Relaxed point defects in NaInGeSe4 (Pnma)

Each is one defect in a periodic cell, named by the atoms that it adds and removes. Nearby atoms may have rearranged, and its site needn't be the most stable one. Unless it was free, the lattice is the bulk crystal's, which may come from another functional.

Na in place of one In atom (Ge8In7Na9Se32, charge -1, atomic moments summing to 0.6 μB), relaxed in r2SCAN+rVV10:
56
Lattice="0 8.1618 -6.4165 0 8.1618 6.4165 14.4155 0 0" pbc="T T T"
Se 5.06 8.277 -4.839
Se 8.239 10.208 -4.769
Se 8.518 6.11 -4.714
Se 12.057 8.349 -4.7
Ge 13.212 10.177 -3.852
In 7.197 4.079 -3.206
In 7.236 8.157 -3.229
Na 3.358 10.19 -3.232
In 7.194 12.239 -3.203
Na 11.053 6.131 -3.145
Ge 1.221 6.042 -2.567
Se 6.161 6.132 -1.677
Se 5.916 10.197 -1.712
Se 2.215 4.135 -1.587
Se 9.345 4.208 -1.572
Se 2.19 8.009 -1.644
Se 9.355 8.049 -1.552
Se 2.23 12.378 -1.626
Se 9.363 12.36 -1.585
Se 13.429 14.181 -1.65
Se 13.084 2.113 -1.548
Se 13.44 6.092 -1.536
Se 13.129 10.182 -1.491
Ge 8.335 6.129 -0.632
Ge 8.358 14.281 -0.642
Na 10.608 2.04 -0.034
In 0.011 4.04 0.027
Na 3.786 6.109 -0.013
In 0.003 8.157 -0.003
Na 10.627 10.217 0.005
In 14.401 12.271 -0.044
Na 3.799 14.296 0.023
Na 14.401 16.313 -0.001
Ge 6.048 2.047 0.642
Ge 6.074 10.197 0.631
Se 1.287 6.131 1.478
Se 5.057 8.274 1.549
Se 0.977 10.226 1.526
Se 1.327 14.201 1.536
Se 0.977 2.126 1.631
Se 12.186 3.948 1.618
Se 5.037 3.967 1.581
Se 12.224 8.309 1.631
Se 5.057 12.119 1.565
Se 12.202 12.183 1.578
Se 8.485 6.12 1.711
Se 8.249 10.198 1.672
Ge 13.194 10.273 2.555
Na 3.362 10.187 3.141
Na 11.042 6.138 3.221
In 7.184 8.165 3.216
Ge 1.197 6.142 3.839
Se 2.331 7.98 4.692
Se 5.891 10.209 4.713
Se 6.168 6.122 4.764
Se 9.349 8.049 4.838

Ge in place of one Se atom (Ge9In8Na8Se31, charge -2), relaxed in r2SCAN+rVV10:
56
Lattice="0 8.1618 -6.4165 0 8.1618 6.4165 14.4155 0 0" pbc="T T T"
In 0.088 8.233 -6.254
Se 5.103 8.258 -4.84
Se 8.275 10.202 -4.793
Se 8.522 6.066 -4.686
Se 12.09 8.28 -4.733
Ge 13.283 10.204 -3.907
In 7.156 4.076 -3.157
In 7.28 8.139 -3.25
Na 3.481 10.199 -3.185
Na 11.127 6.106 -3.136
Ge 1.26 6.027 -2.574
Se 2.441 4.252 -1.668
Se 2.095 8.073 -1.696
Se 5.996 10.204 -1.712
Se 2.098 12.328 -1.693
Se 6.17 6.157 -1.644
Se 9.399 8.017 -1.579
Se 9.396 12.395 -1.582
Se 9.321 4.189 -1.544
Se 13.494 5.957 -1.501
Se 12.947 10.203 -1.51
Ge 8.35 6.134 -0.616
Ge 8.347 14.277 -0.615
In 14.272 8.197 -0.125
In 14.273 12.21 -0.122
Na 10.759 2.047 -0.022
Na 3.743 6.191 0.003
Na 10.521 10.206 0.008
Na 3.741 14.21 0.005
In 0.09 4.023 0.171
Ge 6.073 2.04 0.643
Ge 6.079 10.203 0.635
Se 0.869 10.207 1.44
Ge 1.156 2.046 1.548
Se 1.262 6.276 1.503
Se 12.103 8.248 1.541
Se 12.1 12.156 1.544
Se 1.255 14.137 1.501
Se 5.1 3.981 1.581
Se 5.043 8.297 1.567
Se 5.042 12.106 1.572
Se 12.092 3.967 1.689
Se 8.52 6.176 1.73
Se 8.227 10.2 1.719
Ge 13.081 10.203 2.488
Na 3.227 10.197 3.093
In 7.276 4.104 3.169
Na 11.125 6.141 3.28
In 7.155 8.168 3.259
Ge 1.259 6.211 3.845
Se 5.842 10.205 4.717
Se 6.167 6.094 4.773
Se 2.432 7.99 4.756
Se 13.192 10.204 4.784
Se 13.493 6.283 4.916
Se 9.318 8.06 4.877

Ge in place of one Se atom (Ge9In8Na8Se31, charge -1, atomic moments summing to 0.6 μB), relaxed in r2SCAN+rVV10:
56
Lattice="0 8.1618 -6.4165 0 8.1618 6.4165 14.4155 0 0" pbc="T T T"
In 0.122 8.094 -6.254
Se 5.092 8.257 -4.854
Se 12.168 8.261 -4.765
Se 8.265 10.201 -4.782
Se 8.516 6.077 -4.697
Ge 13.25 10.205 -3.861
In 7.165 4.078 -3.166
Na 11.064 6.114 -3.16
In 7.272 8.147 -3.24
Na 3.52 10.197 -3.221
Ge 1.202 6.073 -2.602
Se 2.041 8.128 -1.767
Se 2.043 12.275 -1.767
Se 6.185 6.155 -1.657
Se 5.984 10.204 -1.705
Se 9.333 4.186 -1.551
Se 2.344 4.282 -1.648
Se 9.404 8.036 -1.565
Se 9.402 12.377 -1.569
Se 13.247 2.042 -1.517
Se 13.442 6.014 -1.529
Se 12.896 10.202 -1.494
Ge 8.367 6.133 -0.625
Ge 8.366 14.279 -0.625
In 14.263 8.223 -0.12
In 14.263 12.183 -0.119
Na 10.731 2.049 -0.005
Na 3.781 6.22 -0.046
Na 3.776 14.18 -0.046
Na 10.524 10.209 0.094
In 0.126 4.156 0.164
Ge 6.067 2.04 0.637
Ge 6.058 10.203 0.643
Se 0.945 10.206 1.441
Ge 1.046 2.044 1.495
Se 1.301 6.317 1.476
Se 1.296 14.092 1.475
Se 5.088 3.982 1.568
Se 5.031 8.293 1.577
Se 12.183 8.277 1.635
Se 5.03 12.111 1.581
Se 12.183 12.129 1.639
Se 12.172 3.988 1.655
Se 8.514 6.165 1.72
Se 8.209 10.2 1.721
Ge 13.216 10.203 2.573
In 7.268 4.097 3.179
Na 3.27 10.199 3.151
Na 11.065 6.136 3.258
In 7.165 8.167 3.25
Ge 1.201 6.167 3.816
Se 5.851 10.205 4.714
Se 6.183 6.096 4.761
Se 2.336 7.961 4.773
Se 13.441 6.223 4.889
Se 9.333 8.065 4.87

Ge in place of one Na atom (Ge9In8Na7Se32, charge +3), relaxed in r2SCAN+rVV10:
56
Lattice="0 8.1618 -6.4165 0 8.1618 6.4165 14.4155 0 0" pbc="T T T"
Se 12.438 8.284 -4.82
Se 8.326 6.233 -4.673
Se 4.625 8.422 -4.626
Se 7.974 10.196 -4.649
Ge 13.439 10.202 -3.883
Ge 3.198 10.185 -3.331
Na 10.915 6.196 -3.186
In 7.071 8.189 -3.035
In 7.074 12.218 -3.042
Ge 1.237 6.224 -2.71
Se 2.343 8.199 -1.76
Se 2.329 12.203 -1.768
Se 2.261 4.379 -1.664
Se 13.485 6.273 -1.66
Se 13.484 14.133 -1.662
Se 9.337 4.191 -1.568
Se 6.117 6.073 -1.639
Se 5.631 10.206 -1.648
Se 13.238 2.041 -1.482
Se 9.243 8.084 -1.463
Se 13.227 10.199 -1.541
Se 9.249 12.336 -1.475
Ge 8.3 6.086 -0.609
Ge 8.299 14.326 -0.608
In 0.022 4.191 -0.17
In 14.413 8.201 0.018
In 0.003 12.205 0.008
Na 10.565 2.055 0.126
Na 3.914 6.174 0.066
Na 10.638 10.222 0.09
Na 3.903 14.2 0.057
Ge 5.834 2.036 0.685
Ge 5.865 10.197 0.738
Se 1.378 6.12 1.374
Se 1.376 14.292 1.377
Se 1.251 2.035 1.472
Se 1.085 10.206 1.509
Se 12.453 3.972 1.606
Se 8.11 10.201 1.632
Se 8.328 6.008 1.742
Se 4.935 8.276 1.707
Se 12.303 8.275 1.679
Se 4.931 12.114 1.714
Se 12.315 12.155 1.684
Se 4.62 3.801 1.8
Ge 13.32 10.212 2.569
Na 10.917 6.065 3.214
In 7.207 8.151 3.189
In 7.206 12.253 3.19
Na 3.323 10.189 3.308
Ge 1.237 6.02 3.705
Se 6.117 6.173 4.777
Se 2.265 7.858 4.76
Se 5.798 10.202 4.8
Se 9.335 8.061 4.854
In 0.023 8.051 6.251

Ge in place of one Na atom (Ge9In8Na7Se32, charge +1), relaxed in r2SCAN+rVV10:
56
Lattice="0 8.1618 -6.4165 0 8.1618 6.4165 14.4155 0 0" pbc="T T T"
Se 12.321 8.282 -4.779
Se 8.425 6.145 -4.686
Se 4.869 8.317 -4.742
Se 8.111 10.194 -4.724
Ge 13.318 10.207 -3.843
Ge 3.367 10.19 -3.256
In 7.168 4.069 -3.186
Na 10.977 6.138 -3.175
In 7.168 8.15 -3.157
In 7.157 12.238 -3.15
Ge 1.176 6.135 -2.616
Se 2.184 4.23 -1.651
Se 2.19 8.077 -1.677
Se 5.83 10.194 -1.677
Se 2.182 12.327 -1.689
Se 9.331 4.187 -1.557
Se 6.142 6.107 -1.646
Se 13.414 6.161 -1.578
Se 13.411 14.25 -1.578
Se 13.144 2.049 -1.487
Se 9.319 8.057 -1.519
Se 13.121 10.208 -1.503
Se 9.319 12.352 -1.531
Ge 8.327 6.109 -0.619
Ge 8.328 14.296 -0.619
In 0.016 4.12 -0.041
Na 3.805 6.136 -0.018
In 14.391 8.184 -0.01
In 14.402 12.238 -0.006
Na 3.802 14.255 -0.011
Na 10.595 2.051 0.087
Na 10.596 10.217 0.083
Ge 5.936 2.035 0.667
Ge 5.963 10.193 0.689
Se 1.099 2.046 1.521
Se 1.31 6.144 1.458
Se 1.026 10.21 1.516
Se 1.31 14.283 1.461
Se 12.327 3.976 1.641
Se 4.984 8.264 1.62
Se 4.982 12.122 1.622
Se 4.869 3.916 1.671
Se 8.423 6.079 1.73
Se 12.255 8.283 1.657
Se 8.164 10.195 1.678
Se 12.264 12.143 1.659
Ge 13.268 10.212 2.576
Na 10.976 6.12 3.238
In 7.175 8.156 3.222
Na 3.345 10.189 3.209
Ge 1.172 6.113 3.797
Se 6.141 6.133 4.774
Se 2.186 8.009 4.775
Se 5.826 10.196 4.755
Se 9.329 8.06 4.866
In 0.008 8.138 6.37

Ge in place of one Na atom (Ge9In8Na7Se32, charge +2, atomic moments summing to 0.7 μB), relaxed in r2SCAN+rVV10:
56
Lattice="0 8.1618 -6.4165 0 8.1618 6.4165 14.4155 0 0" pbc="T T T"
Se 12.389 8.288 -4.79
Se 8.379 6.177 -4.686
Se 4.742 8.362 -4.687
Se 8.044 10.195 -4.712
Ge 13.392 10.207 -3.851
Ge 3.317 10.192 -3.258
Na 10.955 6.174 -3.176
In 7.123 8.155 -3.131
In 7.122 12.235 -3.126
Ge 1.21 6.171 -2.652
Se 2.227 4.287 -1.657
Se 2.266 8.119 -1.697
Se 5.736 10.197 -1.674
Se 2.257 12.285 -1.709
Se 9.33 4.187 -1.568
Se 6.129 6.092 -1.647
Se 13.453 6.2 -1.608
Se 13.452 14.21 -1.608
Se 13.186 2.046 -1.478
Se 9.27 8.072 -1.505
Se 13.169 10.206 -1.512
Se 9.28 12.34 -1.517
Ge 8.312 6.097 -0.621
Ge 8.312 14.306 -0.621
In 0.041 4.142 -0.085
Na 3.848 6.152 0.016
In 14.395 8.191 0.001
In 14.4 12.227 0.002
Na 3.845 14.232 0.013
Na 10.592 2.049 0.094
Na 10.606 10.214 0.081
Ge 5.873 2.035 0.675
Ge 5.91 10.196 0.703
Se 1.348 6.137 1.43
Se 1.347 14.285 1.431
Se 1.186 2.043 1.507
Se 1.039 10.21 1.515
Se 12.398 3.972 1.633
Se 8.13 10.195 1.649
Se 4.74 3.866 1.735
Se 8.381 6.049 1.731
Se 4.957 8.27 1.653
Se 12.269 8.281 1.666
Se 4.955 12.12 1.656
Se 12.273 12.147 1.67
Ge 13.281 10.212 2.579
Na 10.959 6.1 3.236
In 7.179 8.156 3.209
Na 3.333 10.193 3.236
In 7.175 12.232 3.216
Ge 1.21 6.078 3.765
Se 6.129 6.146 4.769
Se 2.23 7.954 4.769
Se 5.804 10.196 4.774
Se 9.324 8.061 4.857
In 0.034 8.111 6.328

Ge in place of one In atom (Ge9In7Na8Se32, charge -1), relaxed in r2SCAN+rVV10:
56
Lattice="0 8.1618 -6.4165 0 8.1618 6.4165 14.4155 0 0" pbc="T T T"
Se 5.047 8.283 -4.836
Se 12.153 8.267 -4.771
Se 8.233 10.201 -4.762
Se 8.51 6.119 -4.709
Ge 13.231 10.144 -3.888
In 7.203 4.082 -3.208
Na 11.058 6.128 -3.177
In 7.21 8.161 -3.216
Na 3.343 10.225 -3.221
Ge 1.185 6.094 -2.576
Se 6.168 6.127 -1.669
Se 5.906 10.205 -1.71
Se 2.185 4.182 -1.612
Se 9.355 4.199 -1.572
Se 2.174 8.036 -1.639
Se 9.354 8.043 -1.568
Se 2.188 12.392 -1.625
Se 9.36 12.355 -1.577
Se 13.399 14.241 -1.567
Se 13.12 2.045 -1.531
Se 13.416 6.096 -1.528
Se 13.128 10.172 -1.526
Ge 8.348 6.121 -0.635
Ge 8.364 14.283 -0.638
Na 10.638 2.021 0.011
In 0.003 4.058 0.023
Na 3.766 6.127 -0.02
In 14.41 8.156 -0.004
Na 10.632 10.201 0.009
In 14.401 12.25 -0.042
Na 3.77 14.301 -0.018
Ge -0.001 16.317 -0.002
Ge 6.047 2.044 0.638
Ge 6.062 10.203 0.634
Se 1.276 6.14 1.512
Se 0.993 10.218 1.517
Se 1.29 14.266 1.518
Se 1.012 2.081 1.562
Se 12.219 3.93 1.614
Se 5.047 3.973 1.573
Se 5.054 8.281 1.565
Se 12.226 8.284 1.623
Se 5.055 12.127 1.57
Se 12.224 12.137 1.602
Se 8.503 6.12 1.709
Se 8.241 10.2 1.666
Ge 13.223 10.221 2.562
In 7.203 4.081 3.207
Na 11.068 6.099 3.216
In 7.2 8.164 3.213
Na 3.349 10.196 3.17
Ge 1.178 6.178 3.874
Se 5.899 10.206 4.709
Se 6.179 6.124 4.758
Se 2.267 8.048 4.753
Se 9.364 8.041 4.832

In in place of one Se atom (Ge8In9Na8Se31, charge +1), loosely relaxed in r2SCAN+rVV10:
56
Lattice="0 8.1618 -6.4165 0 8.1618 6.4165 14.4155 0 0" pbc="T T T"
Se 5.4 8.062 -5.142
Se 1.287 6.258 -4.863
Se 8.628 6.087 -4.759
Se 12.302 8.343 -4.783
Ge 13.236 10.294 -3.864
Na 3.643 9.535 -3.646
In 7.312 8.184 -3.258
Na 11.028 6.28 -3.053
Ge 1.205 6.116 -2.494
Se 6.193 6.143 -1.766
Se 5.873 10.185 -1.796
Se 2.199 4.186 -1.593
Se 9.371 4.225 -1.604
Se 2.257 8.045 -1.584
In 1.775 11.062 -1.604
Se 9.352 12.348 -1.623
Se 13.442 6.199 -1.489
Se 9.36 8.081 -1.543
Se 13.317 10.379 -1.499
Se 13.368 14.327 -1.479
Se 13.21 2.223 -1.432
Ge 8.335 6.12 -0.667
Ge 8.364 14.277 -0.678
In 14.382 0.171 -0.128
Na 10.636 2.064 -0.049
Na 3.909 6.021 0.024
Na 10.61 10.211 -0.038
Na 3.818 14.227 -0.04
In 14.413 8.203 0.083
In 0.184 4.347 0.224
Ge 6.167 2.004 0.516
In 13.895 12.734 0.521
Ge 6.018 10.161 0.558
Se 5.003 8.264 1.534
Se 0.878 10.526 1.459
Se 5.021 12.093 1.501
Se 8.304 2.09 1.627
Se 4.979 3.766 1.562
Se 12.28 4.056 1.597
Se 1.357 6.357 1.597
Se 8.202 10.187 1.582
Se 1.076 2.197 1.682
Se 8.453 6.128 1.673
Se 12.232 8.298 1.673
Se 11.851 12.077 1.894
Ge 13.168 10.217 2.65
In 7.185 4.082 3.149
Na 3.339 10.159 3.142
In 7.256 12.279 3.093
Na 10.962 6.116 3.249
In 7.168 8.192 3.177
Ge 1.308 5.904 4.004
Se 5.925 10.274 4.609
Se 6.177 6.095 4.685
Se 9.327 8.069 4.814
Se 2.185 8.03 4.875

In in place of one Se atom (Ge8In9Na8Se31, charge +3), loosely relaxed in r2SCAN+rVV10:
56
Lattice="0 8.1618 -6.4165 0 8.1618 6.4165 14.4155 0 0" pbc="T T T"
In 0.065 8.16 -6.232
Se 1.423 6.159 -4.831
Se 12.186 8.367 -4.782
Se 5.407 8.174 -4.462
In 8.026 7.946 -3.975
Ge 13.137 10.331 -3.861
Na 3.054 10.541 -3.178
Na 11.161 6.246 -3.018
Ge 1.438 6.25 -2.512
Se 9.142 4.208 -1.768
Se 9.497 12.218 -1.783
Se 6.266 14.043 -1.651
Se 8.96 8.142 -1.605
In 5.122 8.388 -1.634
Se 13.26 2.132 -1.503
Se 2.299 4.322 -1.489
Se 5.868 5.848 -1.522
Se 13.639 6.366 -1.539
Se 2.446 8.242 -1.539
Se 13.093 10.24 -1.508
Se 2.153 12.557 -1.492
Se 13.378 14.432 -1.462
Ge 8.116 6.079 -0.777
Ge 8.487 14.118 -0.79
Na 10.767 2.074 -0.265
In 14.283 12.276 -0.093
In 14.374 4.175 -0.037
Na 3.876 14.442 0.029
Na 10.606 10.312 0.109
In 14.324 8.202 0.254
Na 3.773 5.847 0.488
Ge 5.794 9.86 0.569
Ge 6.12 1.989 0.708
Se 8.436 2.105 1.336
Se 4.951 11.936 1.411
Se 12.155 4.064 1.538
Se 8.556 6.246 1.531
Se 8.02 9.955 1.532
Se 0.976 10.301 1.491
Se 8.742 13.83 1.54
Se 0.92 2.165 1.56
Se 1.205 6.198 1.6
Se 12.138 8.443 1.722
Se 12.25 12.293 1.678
Se 5.176 3.763 1.912
Se 4.806 8.146 1.898
Ge 13.235 10.364 2.594
In 7.565 4.238 2.891
In 7.011 11.928 3.094
Na 11.127 6.163 3.192
Na 3.202 10.323 3.242
In 7.074 8.052 3.313
Ge 1.149 6.296 3.947
Se 9.335 7.976 4.765
Se 5.699 10.006 4.825
Se 2.177 8.185 4.893

In in place of one Se atom (Ge8In9Na8Se31, charge +5), loosely relaxed in r2SCAN+rVV10:
56
Lattice="0 8.1618 -6.4165 0 8.1618 6.4165 14.4155 0 0" pbc="T T T"
Se 4.286 8.75 -5.329
Se 1.417 6.304 -4.894
Se 12.391 8.201 -4.762
Se 8.276 6.305 -4.664
Se 8.164 10.143 -4.563
Ge 12.789 10.153 -3.621
Na 10.845 6.007 -3.269
Na 3.224 10.226 -3.135
In 7.433 12.18 -2.887
In 7.432 8.252 -2.782
Ge 1.124 6.2 -2.588
Se 1.717 3.832 -1.794
Se 5.921 2.21 -1.655
Se 5.876 10.231 -1.746
Se 9.364 4.083 -1.619
Se 6.255 6.153 -1.631
Se 13.311 6.195 -1.636
Se 13.335 14.032 -1.565
Se 12.922 1.968 -1.455
Se 2.171 7.978 -1.529
Se 13.283 10.179 -1.451
Se 2.205 12.307 -1.547
Se 9.58 7.947 -1.357
Se 9.526 12.555 -1.362
Ge 8.452 5.982 -0.601
Ge 8.296 14.444 -0.59
In 3.602 2.79 -0.379
In 13.958 4.163 -0.132
Na 3.852 6.278 -0.028
Na 3.943 14.184 -0.026
Na 10.47 2.038 0.126
In 0.009 8.02 0.135
Na 10.677 10.291 0.086
In 0.213 12.367 0.258
Ge 6.068 10.212 0.638
Ge 6.096 2.123 0.736
Se 1.237 5.821 1.432
Se 4.94 4.094 1.507
Se 5.237 8.17 1.461
Se 12.228 8.272 1.648
Se 1.003 10.118 1.585
Se 8.243 10.248 1.623
Se 4.952 12.018 1.647
Se 8.631 5.861 1.74
Se 12.377 12.171 1.688
Se 12.13 3.953 1.762
Ge 13.236 10.18 2.581
In 7.419 7.977 2.924
Na 3.458 9.778 2.912
In 7.214 12.317 3.126
Na 10.949 6.417 3.401
Ge 1.095 5.918 3.802
Se 6.2 6.125 4.642
Se 2.036 7.912 4.752
Se 9.179 8.259 4.899
In 14.16 8.029 6.072

In in place of one Se atom (Ge8In9Na8Se31, charge -1), loosely relaxed in r2SCAN+rVV10:
56
Lattice="0 8.1618 -6.4165 0 8.1618 6.4165 14.4155 0 0" pbc="T T T"
Se 5.01 8.234 -4.799
Se 8.151 10.208 -4.777
Se 8.509 6.071 -4.701
Se 12.27 8.354 -4.663
Ge 13.788 10.182 -3.796
Na 3.198 10.164 -3.285
Na 11.107 6.117 -3.184
In 7.226 8.122 -3.245
In 7.104 12.211 -3.183
Ge 1.217 6.099 -2.602
Se 2.761 4.399 -2.073
Se 6.198 6.099 -1.663
Se 2.134 8.074 -1.651
Se 5.859 10.136 -1.735
Se 9.367 4.178 -1.569
Se 9.378 8.036 -1.585
Se 9.291 12.331 -1.584
Se 2.164 12.386 -1.645
Se 13.337 14.164 -1.626
Se 13.142 2.044 -1.501
Se 13.488 6.023 -1.5
Se 13.048 10.192 -1.438
Ge 8.373 6.113 -0.644
Ge 8.325 14.259 -0.627
In 14.321 8.25 -0.094
In 14.029 16.165 -0.09
In 2.261 2.652 -0.008
Na 3.818 6.206 -0.045
Na 10.598 10.188 0.041
In 14.362 12.162 -0.018
Na 10.703 2.099 0.141
Na 3.74 14.239 0.067
In 14.371 4.258 0.381
Ge 5.963 1.995 0.634
Ge 6.088 10.168 0.601
Se 5.113 8.229 1.546
Se 5.061 12.054 1.547
Se 1.168 14.334 1.463
Se 4.917 3.919 1.564
Se 1.376 6.361 1.553
Se 12.188 8.198 1.624
Se 0.961 10.192 1.572
Se 8.464 6.071 1.707
Se 8.248 10.177 1.679
Se 12.192 12.079 1.674
Se 12.287 3.894 1.875
Ge 13.171 10.122 2.58
Na 3.359 9.995 3.081
Na 10.957 6.096 3.203
In 7.239 8.137 3.216
In 7.187 12.209 3.227
Ge 1.197 6.231 3.895
Se 5.865 10.163 4.698
Se 6.134 6.131 4.77
Se 9.353 8.031 4.894
Se 2.101 8.21 5.101

In in place of one Se atom (Ge8In9Na8Se31, charge -3), relaxed in r2SCAN+rVV10:
56
Lattice="0 8.1618 -6.4165 0 8.1618 6.4165 14.4155 0 0" pbc="T T T"
In 14.348 8.193 -6.043
Se 4.986 8.272 -4.782
Se 8.193 10.202 -4.804
Se 8.516 6.05 -4.682
Se 12.046 8.301 -4.646
Ge 13.498 10.204 -3.866
In 7.22 8.12 -3.258
Na 3.318 10.203 -3.195
In 7.178 4.067 -3.127
Na 11.142 6.07 -3.132
Ge 1.314 5.961 -2.541
Se 2.744 4.273 -1.795
Se 2.134 8.043 -1.696
Se 5.964 10.2 -1.71
Se 2.13 12.359 -1.69
Se 6.167 6.112 -1.603
Se 9.379 8.031 -1.615
Se 9.374 12.373 -1.61
Se 9.347 4.201 -1.517
Se 13.536 5.95 -1.513
Se 12.947 10.197 -1.458
Ge 8.358 6.156 -0.612
Ge 8.352 14.251 -0.611
In 14.252 12.197 -0.154
In 14.267 8.206 -0.147
Na 10.781 2.049 0.015
Na 10.498 10.197 -0.028
Na 3.74 6.213 0.058
Na 3.737 14.189 0.06
In 2.04 2.063 0.216
In 14.327 4.061 0.37
Ge 6.118 10.2 0.622
Ge 5.973 2.04 0.676
Se 0.826 10.209 1.445
Se 1.239 6.297 1.529
Se 12.056 8.225 1.493
Se 12.042 12.173 1.49
Se 1.237 14.098 1.53
Se 4.988 3.971 1.638
Se 5.093 8.295 1.557
Se 5.094 12.106 1.56
Se 8.519 6.187 1.735
Se 8.255 10.198 1.739
Se 12.043 3.95 1.782
Ge 13.001 10.203 2.451
Na 3.261 10.198 2.933
In 7.219 4.12 3.164
Na 11.141 6.183 3.301
In 7.18 8.172 3.287
Ge 1.32 6.281 3.877
Se 2.742 7.971 4.628
Se 5.831 10.203 4.731
Se 13.18 10.201 4.736
Se 6.162 6.134 4.813
Se 13.543 6.297 4.911
Se 9.344 8.046 4.909

In in place of one Se atom (Ge8In9Na8Se31, charge +2, atomic moments summing to 0.7 μB), loosely relaxed in r2SCAN+rVV10:
56
Lattice="0 8.1618 -6.4165 0 8.1618 6.4165 14.4155 0 0" pbc="T T T"
In 0.058 8.146 -6.262
Se 12.185 8.363 -4.797
Se 5.319 8.149 -4.591
In 7.877 7.916 -3.946
Ge 13.157 10.304 -3.853
Na 3.111 10.41 -3.157
Na 11.128 6.275 -3.078
Ge 1.32 6.18 -2.522
Se 9.436 12.215 -1.765
Se 9.238 4.326 -1.708
Se 6.247 14.097 -1.7
Se 8.806 8.242 -1.569
Se 13.2 2.064 -1.508
Se 2.234 4.26 -1.517
Se 5.891 5.826 -1.496
Se 13.532 6.265 -1.529
Se 2.316 8.131 -1.534
In 5.197 8.503 -1.537
Se 13.108 10.218 -1.505
Se 2.161 12.488 -1.522
Se 13.383 14.382 -1.466
Ge 8.459 14.144 -0.78
Ge 8.104 6.134 -0.724
Na 10.71 2.105 -0.226
In 14.347 4.11 -0.058
In 14.315 12.261 -0.054
Na 3.869 14.377 0.014
Na 10.626 10.29 0.093
In 0.013 8.181 0.162
Na 3.752 5.93 0.424
Ge 6.017 10.229 0.531
Ge 6.074 1.952 0.681
Se 8.374 2.086 1.373
Se 0.997 10.286 1.518
Se 8.735 13.865 1.549
Se 0.939 2.131 1.56
Se 12.164 4.039 1.564
Se 1.207 6.14 1.592
Se 8.585 6.232 1.578
Se 5 12.144 1.63
Se 1.378 14.306 1.566
Se 4.973 8.294 1.675
Se 12.208 8.383 1.655
Se 8.203 10.113 1.728
Se 12.248 12.238 1.683
Se 5.121 3.76 1.848
Ge 13.244 10.302 2.581
In 7.484 4.222 2.908
Na 11.13 6.168 3.204
In 7.148 8.072 3.205
Na 3.279 10.286 3.185
In 7.02 11.949 3.308
Ge 1.155 6.238 3.933
Se 9.353 7.979 4.783
Se 5.722 9.969 4.789
Se 2.174 8.145 4.859

In in place of one Se atom (Ge8In9Na8Se31, charge +4, atomic moments summing to 0.6 μB), relaxed in r2SCAN+rVV10:
56
Lattice="0 8.1618 -6.4165 0 8.1618 6.4165 14.4155 0 0" pbc="T T T"
Se 1.365 6.353 -4.921
Se 4.979 8.369 -4.937
Se 8.364 6.231 -4.686
Se 12.341 8.268 -4.744
Se 8.331 10.189 -4.564
Ge 12.8 10.22 -3.626
Na 10.845 6.057 -3.176
Na 3.331 10.176 -3.139
In 7.234 8.191 -3.023
In 7.258 12.197 -3.004
Ge 1.119 6.231 -2.588
Se 1.957 4.069 -1.722
Se 6.143 6.121 -1.672
Se 5.859 10.211 -1.73
Se 9.262 4.127 -1.602
Se 13.315 6.243 -1.605
Se 2.191 12.338 -1.57
Se 13.356 14.144 -1.573
Se 2.158 8.04 -1.541
Se 9.408 12.479 -1.451
Se 13.019 2.031 -1.442
Se 9.385 8.009 -1.439
Se 13.202 10.231 -1.427
Ge 8.329 6.055 -0.627
Ge 8.285 14.391 -0.614
In 3.467 2.116 -0.178
In 14.164 4.186 -0.218
Na 3.794 6.083 -0.067
Na 10.519 2.104 0.026
Na 3.889 14.232 -0.014
In 0.02 8.069 0.141
Na 10.596 10.273 0.094
In 0.141 12.39 0.213
Ge 6.038 10.177 0.627
Ge 6.288 2.045 0.691
Se 5.023 3.912 1.487
Se 1.296 5.947 1.469
Se 5.119 8.178 1.481
Se 0.993 10.191 1.568
Se 4.958 12.051 1.581
Se 12.307 4.019 1.698
Se 8.522 5.934 1.714
Se 12.239 8.299 1.679
Se 8.193 10.223 1.665
Se 12.323 12.198 1.7
Ge 13.24 10.224 2.587
Na 3.431 9.98 2.914
In 7.307 8.014 3.002
In 7.14 12.301 3.135
Na 10.911 6.313 3.339
Ge 1.136 5.992 3.815
Se 6.148 6.139 4.682
Se 2.048 8.077 4.77
Se 5.89 10.191 4.771
Se 9.229 8.183 4.883
In 14.203 8.07 6.178

In in place of one Se atom (Ge8In9Na8Se31, charge -2, atomic moments summing to 0.6 μB), loosely relaxed in r2SCAN+rVV10:
56
Lattice="0 8.1618 -6.4165 0 8.1618 6.4165 14.4155 0 0" pbc="T T T"
In 14.226 8.118 -6.141
Se 5.023 8.265 -4.8
Se 8.21 10.202 -4.803
Se 8.507 6.073 -4.684
Se 12.08 8.315 -4.629
Ge 13.572 10.187 -3.817
In 7.231 8.142 -3.243
Na 3.289 10.201 -3.242
In 7.175 4.068 -3.147
Na 11.086 6.089 -3.146
Ge 1.258 6.009 -2.554
Se 2.651 4.27 -1.794
Se 2.117 8.052 -1.68
Se 5.932 10.198 -1.717
Se 2.118 12.358 -1.675
Se 13.395 2.046 -1.601
Se 6.174 6.125 -1.631
Se 9.373 8.038 -1.583
Se 9.365 12.368 -1.582
Se 9.343 4.193 -1.529
Se 13.479 6.01 -1.532
Se 12.943 10.196 -1.434
Ge 8.355 6.141 -0.614
Ge 8.352 14.266 -0.613
In 14.271 8.226 -0.13
In 14.266 12.174 -0.125
Na 10.829 2.054 0.005
Na 3.765 6.198 0.025
Na 10.531 10.2 0.034
Na 3.765 14.209 0.031
In 2.046 2.134 0.108
In 14.247 4.135 0.322
Ge 6.1 10.198 0.619
Ge 6 2.037 0.658
Se 1.26 6.239 1.515
Se 12.104 8.204 1.546
Se 0.877 10.203 1.46
Se 1.248 14.198 1.508
Se 5.018 3.974 1.614
Se 5.085 8.281 1.552
Se 5.079 12.108 1.554
Se 12.111 12.159 1.574
Se 8.506 6.158 1.732
Se 8.244 10.199 1.726
Se 12.096 3.917 1.824
Ge 13.073 10.172 2.497
Na 3.303 10.179 2.965
In 7.224 4.095 3.18
Na 11.078 6.148 3.275
In 7.183 8.172 3.267
Ge 1.267 6.247 3.868
Se 2.576 8.013 4.717
Se 5.842 10.202 4.72
Se 6.172 6.124 4.784
Se 13.477 6.222 4.877
Se 9.343 8.054 4.896
